Relaxed crystal structures

ErFe6Ge6 (P6/mmm), relaxed in r2SCAN:
{"group": "P6/mmm", "cell": {"a": 5.111, "c": 8.145}, "sites": [["Er", "1a", 0, 0, 0], ["Fe", "6i", 0.5, 0, 0.25], ["Ge", "2c", "1/3", "2/3", 0], ["Ge", "2d", "1/3", "2/3", 0.5], ["Ge", "2e", 0, 0, 0.3454]]}

LiCo6Ge6 (P6/mmm), relaxed in r2SCAN:
{"group": "P6/mmm", "cell": {"a": 5.003, "c": 7.632}, "sites": [["Li", "1a", 0, 0, 0], ["Co", "6i", 0.5, 0, 0.2502], ["Ge", "2c", "1/3", "2/3", 0], ["Ge", "2d", "1/3", "2/3", 0.5], ["Ge", "2e", 0, 0, 0.333]]}
